Relaxed structures: Ca(111) on ZrC(001) (rock salt structure)

The metal film is strained to fit the substrate, and the learned potential PET-MAD placed it. DFT then relaxed the substrate's upper half and the film's two nearest planes, with the rest of the film rigid.

The interface (32 C, 28 Ca and 32 Zr atoms), relaxed in r2SCAN+rVV10:
92
Lattice="-6.651 0 0 -3.3255 -13.3021 0 0 0 30.3288" pbc="T T F"
C -6.651 -9.978 5.5
C -3.325 -9.978 5.5
C -6.651 -6.652 5.5
C -3.325 -6.652 5.5
C -6.651 -3.326 5.5
C -3.325 -3.326 5.5
C -3.325 -0.001 5.5
C 0 -0.001 5.5
Zr -8.314 -11.639 5.564
Zr -4.988 -11.639 5.564
Zr -8.314 -8.314 5.564
Zr -4.988 -8.314 5.564
Zr -4.988 -4.988 5.564
Zr -1.663 -4.988 5.564
Zr -4.988 -1.663 5.564
Zr -1.663 -1.663 5.564
C -8.314 -11.639 7.835
C -4.988 -11.639 7.835
Zr -6.651 -9.977 7.835
Zr -3.325 -9.977 7.835
C -8.314 -8.314 7.835
C -4.988 -8.314 7.835
Zr -6.651 -6.651 7.835
Zr -3.325 -6.651 7.835
C -4.988 -4.988 7.835
C -1.663 -4.988 7.835
Zr -6.651 -3.325 7.835
Zr -3.325 -3.325 7.835
C -4.988 -1.663 7.835
C -1.663 -1.663 7.835
Zr -3.325 0 7.835
Zr 0 0 7.835
Zr -8.312 -11.635 10.147
Zr -4.986 -11.64 10.142
Zr -4.986 -1.667 10.148
Zr -1.66 -1.662 10.143
C -6.644 -9.976 10.205
C -3.329 -9.976 10.205
Zr -8.312 -8.306 10.155
Zr -4.986 -8.318 10.152
C -6.649 -6.65 10.212
C -3.324 -6.651 10.212
Zr -4.986 -4.995 10.156
Zr -1.661 -4.983 10.153
C -6.654 -3.325 10.207
C -3.319 -3.325 10.207
C -3.317 0 10.198
C -0.004 0 10.198
Zr -6.666 -13.3 12.409
Zr -6.659 -9.985 12.424
Zr -3.307 -9.987 12.424
Zr -6.647 -6.651 12.438
Zr -3.32 -6.652 12.438
Zr -6.634 -3.315 12.428
Zr -3.333 -3.315 12.428
Zr -6.627 0.001 12.409
C -8.309 -11.64 12.549
C -8.309 -8.318 12.595
C -4.983 -4.984 12.601
C -1.658 -4.984 12.649
C -4.984 -1.66 12.555
C -4.983 -11.647 12.674
C -4.983 -8.318 12.654
C -1.657 -1.653 12.675
Ca -8.29 -11.494 15.077
Ca -4.985 -9.291 15.119
Ca -8.302 -7.825 15.11
Ca -4.978 -5.512 15.113
Ca -1.662 -4.066 15.121
Ca -4.973 -1.834 15.089
Ca -1.666 -0.048 15.104
Ca -3.813 -11.433 18.298
Ca -7.133 -9.553 18.344
Ca -3.805 -7.607 18.338
Ca -7.131 -5.762 18.338
Ca -3.808 -3.813 18.346
Ca -0.493 -1.949 18.314
Ca -3.812 -0.032 18.342
Ca -5.976 -11.441 21.53
Ca -2.651 -9.541 21.53
Ca -5.976 -7.64 21.53
Ca -2.651 -5.74 21.53
Ca -5.976 -3.84 21.53
Ca -2.651 -1.94 21.53
Ca -5.976 -0.039 21.53
Ca -8.193 -11.441 24.733
Ca -4.867 -9.541 24.733
Ca -8.193 -7.64 24.733
Ca -4.867 -5.74 24.733
Ca -1.542 -3.84 24.733
Ca -4.867 -1.94 24.733
Ca -1.542 -0.039 24.733

The substrate's slab alone (32 C and 32 Zr atoms), relaxed in r2SCAN+rVV10:
64
Lattice="-6.651 0 0 -3.3255 -13.3021 0 0 0 30.3288" pbc="T T F"
C -6.651 -9.978 5.5
C -3.325 -9.978 5.5
C -6.651 -6.652 5.5
C -3.325 -6.652 5.5
C -6.651 -3.326 5.5
C -3.325 -3.326 5.5
C -3.325 -0.001 5.5
C 0 -0.001 5.5
Zr -8.314 -11.639 5.564
Zr -4.988 -11.639 5.564
Zr -8.314 -8.314 5.564
Zr -4.988 -8.314 5.564
Zr -4.988 -4.988 5.564
Zr -1.663 -4.988 5.564
Zr -4.988 -1.663 5.564
Zr -1.663 -1.663 5.564
C -8.314 -11.639 7.835
C -4.988 -11.639 7.835
Zr -6.651 -9.977 7.835
Zr -3.325 -9.977 7.835
C -8.314 -8.314 7.835
C -4.988 -8.314 7.835
Zr -6.651 -6.651 7.835
Zr -3.325 -6.651 7.835
C -4.988 -4.988 7.835
C -1.663 -4.988 7.835
Zr -6.651 -3.325 7.835
Zr -3.325 -3.325 7.835
C -4.988 -1.663 7.835
C -1.663 -1.663 7.835
Zr -3.325 0 7.835
Zr 0 0 7.835
Zr -8.314 -11.639 10.167
Zr -4.988 -11.639 10.167
C -6.651 -9.977 10.194
C -3.325 -9.977 10.194
Zr -8.314 -8.314 10.167
Zr -4.988 -8.314 10.167
C -6.651 -6.651 10.194
C -3.325 -6.651 10.194
Zr -4.988 -4.988 10.167
Zr -1.663 -4.988 10.167
C -6.651 -3.325 10.194
C -3.325 -3.325 10.194
Zr -4.988 -1.663 10.167
Zr -1.663 -1.663 10.167
C -3.325 0 10.194
C 0 0 10.194
Zr -6.651 -9.977 12.45
Zr -3.325 -9.977 12.45
Zr -6.651 -6.651 12.45
Zr -3.325 -6.651 12.45
Zr -6.651 -3.326 12.45
Zr -3.325 -3.326 12.45
Zr -3.325 0 12.45
Zr 0 0 12.45
C -8.314 -11.639 12.506
C -4.988 -11.639 12.506
C -8.314 -8.313 12.506
C -4.988 -8.313 12.506
C -4.988 -4.988 12.506
C -1.663 -4.988 12.506
C -4.988 -1.662 12.506
C -1.663 -1.662 12.506

The strained film alone (28 Ca atoms), relaxed in r2SCAN+rVV10:
28
Lattice="-6.651 0 0 -3.3255 -13.3021 0 0 0 30.3288" pbc="T T F"
Ca -7.683 -11.435 14.71
Ca -4.357 -9.535 14.71
Ca -7.683 -7.634 14.71
Ca -4.357 -5.734 14.71
Ca -1.032 -3.834 14.71
Ca -4.357 -1.933 14.71
Ca -1.032 -0.033 14.71
Ca -3.223 -11.434 17.881
Ca -6.549 -9.534 17.881
Ca -3.223 -7.634 17.881
Ca -6.549 -5.734 17.881
Ca -3.223 -3.833 17.881
Ca -6.549 -1.933 17.881
Ca -3.223 -0.033 17.881
Ca -5.435 -11.438 21.12
Ca -8.761 -9.538 21.12
Ca -5.435 -7.638 21.12
Ca -2.11 -5.737 21.12
Ca -5.435 -3.837 21.12
Ca -2.11 -1.937 21.12
Ca -5.435 -0.036 21.12
Ca -7.652 -11.438 24.323
Ca -4.327 -9.538 24.323
Ca -7.652 -7.638 24.323
Ca -4.327 -5.737 24.323
Ca -1.001 -3.837 24.323
Ca -4.327 -1.937 24.323
Ca -1.001 -0.036 24.323
